Relaxed structures from a DFT study of CH3C(O)2CHC(CH3)O adsorbed on Ru(10-15)

They can include metastable forms and reference structures, such as a clean host or a free molecule. Learned potentials proposed many of the starting structures, and made any amorphous part.

A slab (C5H7O3Ru80), relaxed in rev-vdW-DF2 with the first 40 atoms held:
95
Lattice="12.5651 0 0 -1.1695 10.7792 0 0 0 25" pbc="T T F"
Ru 6.883 0.747 6
Ru 6.591 3.442 6
Ru 6.299 6.136 6
Ru 6.006 8.831 6
Ru 0.308 0.034 6.134
Ru 0.016 2.728 6.134
Ru -0.276 5.423 6.134
Ru -0.569 8.118 6.134
Ru 4.544 1.856 6.803
Ru 4.252 4.551 6.803
Ru 3.96 7.246 6.803
Ru 3.667 9.941 6.803
Ru 10.535 1.143 6.937
Ru 10.242 3.838 6.937
Ru 9.95 6.533 6.937
Ru 9.657 9.227 6.937
Ru 2.498 0.271 7.607
Ru 2.205 2.966 7.607
Ru 1.913 5.661 7.607
Ru 1.621 8.355 7.607
Ru 8.196 2.252 7.741
Ru 7.903 4.947 7.741
Ru 7.611 7.642 7.741
Ru 7.318 10.337 7.741
Ru 0.159 1.381 8.411
Ru -0.134 4.075 8.411
Ru -0.426 6.77 8.411
Ru -0.718 9.465 8.411
Ru 6.149 0.667 8.544
Ru 5.857 3.362 8.544
Ru 5.564 6.057 8.544
Ru 5.272 8.752 8.544
Ru 10.385 2.49 9.214
Ru 10.092 5.185 9.214
Ru 9.8 7.88 9.214
Ru 9.508 10.574 9.214
Ru 3.81 1.777 9.348
Ru 3.518 4.471 9.348
Ru 3.225 7.166 9.348
Ru 2.933 9.861 9.348
Ru 8.354 0.905 10.024
Ru 8.056 3.602 10.003
Ru 7.774 6.303 10.025
Ru 7.481 8.994 10.03
Ru 1.764 0.191 10.11
Ru 1.482 2.887 10.114
Ru 1.18 5.585 10.115
Ru 0.883 8.274 10.111
Ru 5.999 2.012 10.796
Ru 5.702 4.704 10.793
Ru 5.409 7.383 10.774
Ru 5.11 10.105 10.787
Ru 11.982 1.313 10.932
Ru 11.676 3.994 10.931
Ru 11.392 6.686 10.938
Ru 11.108 9.385 10.918
Ru 3.644 3.131 11.638
Ru 3.345 5.807 11.647
Ru 3.03 8.511 11.613
Ru 3.929 0.426 11.656
Ru 9.623 2.428 11.729
Ru 9.331 5.091 11.739
Ru 8.997 7.785 11.82
Ru 8.716 10.519 11.79
Ru 1.598 1.54 12.332
Ru 1.282 4.228 12.325
Ru 0.991 6.936 12.337
Ru 0.69 9.605 12.338
Ru 7.506 0.85 12.47
Ru 7.26 3.517 12.467
Ru 6.952 6.155 12.457
Ru 6.659 8.912 12.461
Ru 11.91 2.684 13.082
Ru 11.612 5.329 13.082
Ru 11.311 8.039 13.085
Ru 11.08 10.756 13.06
Ru 5.309 1.958 13.232
Ru 5.024 4.605 13.231
Ru 4.646 7.337 13.235
Ru 4.383 9.987 13.264
O 9.371 8.091 13.92
O 9.238 10.44 13.873
C 7.323 9.316 14.502
C 8.852 9.251 14.567
H 6.972 10.339 14.72
C 6.413 8.307 14.93
O 5.099 8.577 14.952
H 7.799 6.676 15.269
H 6.087 6.298 15.664
C 6.859 7.077 15.675
H 10.529 9.414 15.908
C 9.433 9.323 15.976
H 9.191 8.416 16.544
H 9.037 10.203 16.502
H 7.039 7.373 16.725

A slab (C5H7O3Ru80), relaxed in rev-vdW-DF2 with the first 40 atoms held:
95
Lattice="12.5651 0 0 -1.1695 10.7792 0 0 0 25" pbc="T T F"
Ru 6.883 0.747 6
Ru 6.591 3.442 6
Ru 6.299 6.136 6
Ru 6.006 8.831 6
Ru 0.308 0.034 6.134
Ru 0.016 2.728 6.134
Ru -0.276 5.423 6.134
Ru -0.569 8.118 6.134
Ru 4.544 1.856 6.803
Ru 4.252 4.551 6.803
Ru 3.96 7.246 6.803
Ru 3.667 9.941 6.803
Ru 10.535 1.143 6.937
Ru 10.242 3.838 6.937
Ru 9.95 6.533 6.937
Ru 9.657 9.227 6.937
Ru 2.498 0.271 7.607
Ru 2.205 2.966 7.607
Ru 1.913 5.661 7.607
Ru 1.621 8.355 7.607
Ru 8.196 2.252 7.741
Ru 7.903 4.947 7.741
Ru 7.611 7.642 7.741
Ru 7.318 10.337 7.741
Ru 0.159 1.381 8.411
Ru -0.134 4.075 8.411
Ru -0.426 6.77 8.411
Ru -0.718 9.465 8.411
Ru 6.149 0.667 8.544
Ru 5.857 3.362 8.544
Ru 5.564 6.057 8.544
Ru 5.272 8.752 8.544
Ru 10.385 2.49 9.214
Ru 10.092 5.185 9.214
Ru 9.8 7.88 9.214
Ru 9.508 10.574 9.214
Ru 3.81 1.777 9.348
Ru 3.518 4.471 9.348
Ru 3.225 7.166 9.348
Ru 2.933 9.861 9.348
Ru 8.359 0.914 10.025
Ru 8.066 3.604 10.03
Ru 7.769 6.294 10.024
Ru 7.471 8.992 10.003
Ru 1.765 0.196 10.115
Ru 1.468 2.885 10.111
Ru 1.179 5.58 10.11
Ru 0.897 8.277 10.114
Ru 5.993 1.994 10.774
Ru 5.695 4.716 10.787
Ru 5.414 7.401 10.796
Ru 5.117 10.093 10.793
Ru 11.977 1.296 10.938
Ru 11.693 3.996 10.918
Ru 11.397 6.703 10.932
Ru 11.092 9.384 10.931
Ru 3.93 0.417 11.647
Ru 3.615 3.121 11.613
Ru 3.059 8.521 11.638
Ru 3.344 5.816 11.656
Ru 9.038 7.817 11.729
Ru 8.747 10.48 11.739
Ru 9.582 2.396 11.819
Ru 9.301 5.129 11.79
Ru 1.576 1.546 12.337
Ru 1.275 4.216 12.338
Ru 1.013 6.929 12.332
Ru 0.697 9.617 12.325
Ru 7.537 0.766 12.457
Ru 7.244 3.523 12.461
Ru 6.922 6.24 12.47
Ru 6.676 8.907 12.467
Ru 11.896 2.649 13.084
Ru 11.665 5.366 13.06
Ru 11.326 8.073 13.082
Ru 11.027 10.718 13.082
Ru 5.231 1.947 13.236
Ru 4.724 7.348 13.231
Ru 4.439 9.994 13.231
Ru 4.969 4.598 13.264
O 9.956 2.701 13.92
O 9.822 5.05 13.872
C 7.908 3.925 14.501
C 9.437 3.861 14.567
H 7.558 4.948 14.72
C 6.997 2.917 14.93
O 5.683 3.188 14.951
H 8.378 1.282 15.267
H 6.666 0.909 15.664
C 7.44 1.685 15.674
H 11.115 4.024 15.906
C 10.019 3.934 15.975
H 9.778 3.027 16.544
H 9.623 4.814 16.501
H 7.624 1.981 16.724

A slab (C5H7O3Ru80), relaxed in rev-vdW-DF2 with the first 40 atoms held:
95
Lattice="12.5651 0 0 -1.1695 10.7792 0 0 0 25" pbc="T T F"
Ru 6.883 0.747 6
Ru 6.591 3.442 6
Ru 6.299 6.136 6
Ru 6.006 8.831 6
Ru 0.308 0.034 6.134
Ru 0.016 2.728 6.134
Ru -0.276 5.423 6.134
Ru -0.569 8.118 6.134
Ru 4.544 1.856 6.803
Ru 4.252 4.551 6.803
Ru 3.96 7.246 6.803
Ru 3.667 9.941 6.803
Ru 10.535 1.143 6.937
Ru 10.242 3.838 6.937
Ru 9.95 6.533 6.937
Ru 9.657 9.227 6.937
Ru 2.498 0.271 7.607
Ru 2.205 2.966 7.607
Ru 1.913 5.661 7.607
Ru 1.621 8.355 7.607
Ru 8.196 2.252 7.741
Ru 7.903 4.947 7.741
Ru 7.611 7.642 7.741
Ru 7.318 10.337 7.741
Ru 0.159 1.381 8.411
Ru -0.134 4.075 8.411
Ru -0.426 6.77 8.411
Ru -0.718 9.465 8.411
Ru 6.149 0.667 8.544
Ru 5.857 3.362 8.544
Ru 5.564 6.057 8.544
Ru 5.272 8.752 8.544
Ru 10.385 2.49 9.214
Ru 10.092 5.185 9.214
Ru 9.8 7.88 9.214
Ru 9.508 10.574 9.214
Ru 3.81 1.777 9.348
Ru 3.518 4.471 9.348
Ru 3.225 7.166 9.348
Ru 2.933 9.861 9.348
Ru 8.339 0.897 10.003
Ru 8.047 3.611 10.021
Ru 7.78 6.283 10.031
Ru 7.473 8.986 10.003
Ru 1.774 0.196 10.123
Ru 1.47 2.887 10.116
Ru 1.181 5.58 10.113
Ru 0.891 8.273 10.115
Ru 5.987 2.022 10.793
Ru 5.711 4.716 10.779
Ru 5.421 7.406 10.79
Ru 5.12 10.094 10.796
Ru 11.978 1.304 10.948
Ru 11.689 3.986 10.935
Ru 11.393 6.696 10.936
Ru 11.096 9.389 10.93
Ru 3.929 0.425 11.64
Ru 3.632 3.11 11.649
Ru 3.058 8.522 11.641
Ru 9.639 2.391 11.669
Ru 3.333 5.82 11.653
Ru 9.044 7.813 11.738
Ru 8.747 10.487 11.726
Ru 9.292 5.087 11.838
Ru 1.57 1.533 12.337
Ru 1.27 4.235 12.334
Ru 1 6.913 12.337
Ru 0.702 9.621 12.325
Ru 7.548 0.783 12.449
Ru 6.956 6.249 12.455
Ru 6.685 8.894 12.467
Ru 7.29 3.478 12.552
Ru 11.871 2.675 13.116
Ru 11.609 5.377 13.078
Ru 11.321 8.074 13.077
Ru 11.015 10.702 13.089
Ru 4.964 4.694 13.226
Ru 4.72 7.353 13.216
Ru 4.446 9.995 13.228
Ru 5.28 1.931 13.265
O 9.757 4.991 13.948
C 8.332 3.03 14.444
H 8.564 1.953 14.511
O 10.702 2.943 14.623
C 9.614 3.829 14.782
C 6.984 3.306 14.86
O 6.134 2.273 15.045
H 5.469 4.846 15.267
H 7.175 5.437 15.333
C 6.53 4.574 15.534
C 9.683 4.301 16.239
H 10.692 4.694 16.424
H 8.954 5.094 16.439
H 6.46 4.394 16.623
H 9.504 3.454 16.915

A slab (C5H7O3Ru80), relaxed in rev-vdW-DF2 with the first 40 atoms held:
95
Lattice="12.5651 0 0 -1.1695 10.7792 0 0 0 25" pbc="T T F"
Ru 6.883 0.747 6
Ru 6.591 3.442 6
Ru 6.299 6.136 6
Ru 6.006 8.831 6
Ru 0.308 0.034 6.134
Ru 0.016 2.728 6.134
Ru -0.276 5.423 6.134
Ru -0.569 8.118 6.134
Ru 4.544 1.856 6.803
Ru 4.252 4.551 6.803
Ru 3.96 7.246 6.803
Ru 3.667 9.941 6.803
Ru 10.535 1.143 6.937
Ru 10.242 3.838 6.937
Ru 9.95 6.533 6.937
Ru 9.657 9.227 6.937
Ru 2.498 0.271 7.607
Ru 2.205 2.966 7.607
Ru 1.913 5.661 7.607
Ru 1.621 8.355 7.607
Ru 8.196 2.252 7.741
Ru 7.903 4.947 7.741
Ru 7.611 7.642 7.741
Ru 7.318 10.337 7.741
Ru 0.159 1.381 8.411
Ru -0.134 4.075 8.411
Ru -0.426 6.77 8.411
Ru -0.718 9.465 8.411
Ru 6.149 0.667 8.544
Ru 5.857 3.362 8.544
Ru 5.564 6.057 8.544
Ru 5.272 8.752 8.544
Ru 10.385 2.49 9.214
Ru 10.092 5.185 9.214
Ru 9.8 7.88 9.214
Ru 9.508 10.574 9.214
Ru 3.81 1.777 9.348
Ru 3.518 4.471 9.348
Ru 3.225 7.166 9.348
Ru 2.933 9.861 9.348
Ru 8.362 0.91 10.02
Ru 8.04 3.599 9.992
Ru 7.776 6.293 10.021
Ru 7.471 8.994 10.007
Ru 1.765 0.188 10.118
Ru 1.473 2.886 10.111
Ru 1.187 5.582 10.105
Ru 0.887 8.28 10.112
Ru 5.991 2.018 10.799
Ru 5.701 4.703 10.802
Ru 5.413 7.412 10.793
Ru 5.121 10.092 10.793
Ru 11.707 4.001 10.946
Ru 11.096 9.377 10.949
Ru 11.963 1.314 10.954
Ru 11.39 6.678 10.964
Ru 3.94 0.422 11.636
Ru 3.629 3.114 11.636
Ru 3.342 5.821 11.646
Ru 3.054 8.518 11.636
Ru 9.343 5.124 11.743
Ru 9.043 7.806 11.713
Ru 8.746 10.486 11.738
Ru 9.638 2.388 11.768
Ru 1.572 1.535 12.327
Ru 1.325 4.242 12.313
Ru 1.028 6.924 12.306
Ru 0.681 9.61 12.333
Ru 7.531 0.779 12.47
Ru 7.186 3.508 12.534
Ru 6.936 6.242 12.473
Ru 6.675 8.906 12.473
Ru 11.974 2.642 13.118
Ru 11.331 8.049 13.119
Ru 11.018 10.742 13.089
Ru 5.298 1.933 13.229
Ru 5.001 4.641 13.233
Ru 11.678 5.385 13.173
Ru 4.724 7.332 13.232
Ru 4.435 10.021 13.233
O 9.054 3.726 13.335
O 11.036 3.863 14.552
O 10.862 6.678 14.669
C 9.682 3.88 14.794
H 9.55 1.744 14.998
H 8.793 8.325 15.12
C 9.146 5.151 15.341
C 9.694 6.398 15.276
C 9.226 2.645 15.542
H 8.132 2.635 15.639
H 8.202 5.061 15.879
C 9.045 7.591 15.905
H 8.129 7.318 16.443
H 9.679 2.646 16.544
H 9.748 8.078 16.599

A slab (C5H7O3Ru80), relaxed in rev-vdW-DF2 with the first 40 atoms held:
95
Lattice="12.5651 0 0 -1.1695 10.7792 0 0 0 25" pbc="T T F"
Ru 6.883 0.747 6
Ru 6.591 3.442 6
Ru 6.299 6.136 6
Ru 6.006 8.831 6
Ru 0.308 0.034 6.134
Ru 0.016 2.728 6.134
Ru -0.276 5.423 6.134
Ru -0.569 8.118 6.134
Ru 4.544 1.856 6.803
Ru 4.252 4.551 6.803
Ru 3.96 7.246 6.803
Ru 3.667 9.941 6.803
Ru 10.535 1.143 6.937
Ru 10.242 3.838 6.937
Ru 9.95 6.533 6.937
Ru 9.657 9.227 6.937
Ru 2.498 0.271 7.607
Ru 2.205 2.966 7.607
Ru 1.913 5.661 7.607
Ru 1.621 8.355 7.607
Ru 8.196 2.252 7.741
Ru 7.903 4.947 7.741
Ru 7.611 7.642 7.741
Ru 7.318 10.337 7.741
Ru 0.159 1.381 8.411
Ru -0.134 4.075 8.411
Ru -0.426 6.77 8.411
Ru -0.718 9.465 8.411
Ru 6.149 0.667 8.544
Ru 5.857 3.362 8.544
Ru 5.564 6.057 8.544
Ru 5.272 8.752 8.544
Ru 10.385 2.49 9.214
Ru 10.092 5.185 9.214
Ru 9.8 7.88 9.214
Ru 9.508 10.574 9.214
Ru 3.81 1.777 9.348
Ru 3.518 4.471 9.348
Ru 3.225 7.166 9.348
Ru 2.933 9.861 9.348
Ru 8.346 0.906 10.033
Ru 8.071 3.597 10.027
Ru 7.76 6.288 10.003
Ru 7.468 8.986 10.008
Ru 1.762 0.192 10.114
Ru 1.476 2.888 10.109
Ru 1.179 5.585 10.123
Ru 0.894 8.269 10.108
Ru 6 2.012 10.793
Ru 5.711 4.71 10.799
Ru 5.415 7.398 10.793
Ru 5.117 10.103 10.797
Ru 11.972 1.309 10.906
Ru 11.686 4.001 10.938
Ru 11.105 9.383 10.943
Ru 11.389 6.702 10.956
Ru 3.921 0.426 11.635
Ru 3.343 5.818 11.625
Ru 3.05 8.508 11.649
Ru 3.635 3.12 11.653
Ru 9.34 5.123 11.727
Ru 9.043 7.78 11.704
Ru 8.765 10.467 11.726
Ru 9.599 2.407 11.806
Ru 1.578 1.552 12.336
Ru 1.292 4.223 12.335
Ru 0.986 6.923 12.342
Ru 0.73 9.602 12.318
Ru 7.553 0.815 12.488
Ru 7.223 3.545 12.474
Ru 6.97 6.207 12.471
Ru 6.632 8.86 12.465
Ru 11.9 2.653 13.077
Ru 11.619 5.337 13.092
Ru 11.304 8.099 13.145
Ru 11.105 10.748 13.108
Ru 5.272 1.95 13.235
Ru 5.009 4.639 13.227
Ru 4.72 7.321 13.225
Ru 4.396 10 13.237
H 8.442 9.875 13.84
O 10.043 2.298 13.873
C 9.19 10.623 14.224
O 8.249 0.932 14.371
C 9.591 1.129 14.645
O 10.275 8.539 14.786
C 10.238 9.886 14.92
H 12.436 0.699 16.005
C 9.709 1.533 16.113
H -0.559 9.855 16.114
C 11.055 10.404 16.08
H 9.002 2.355 16.285
H 10.72 1.882 16.357
H 9.443 0.688 16.762
H 10.518 10.218 17.026
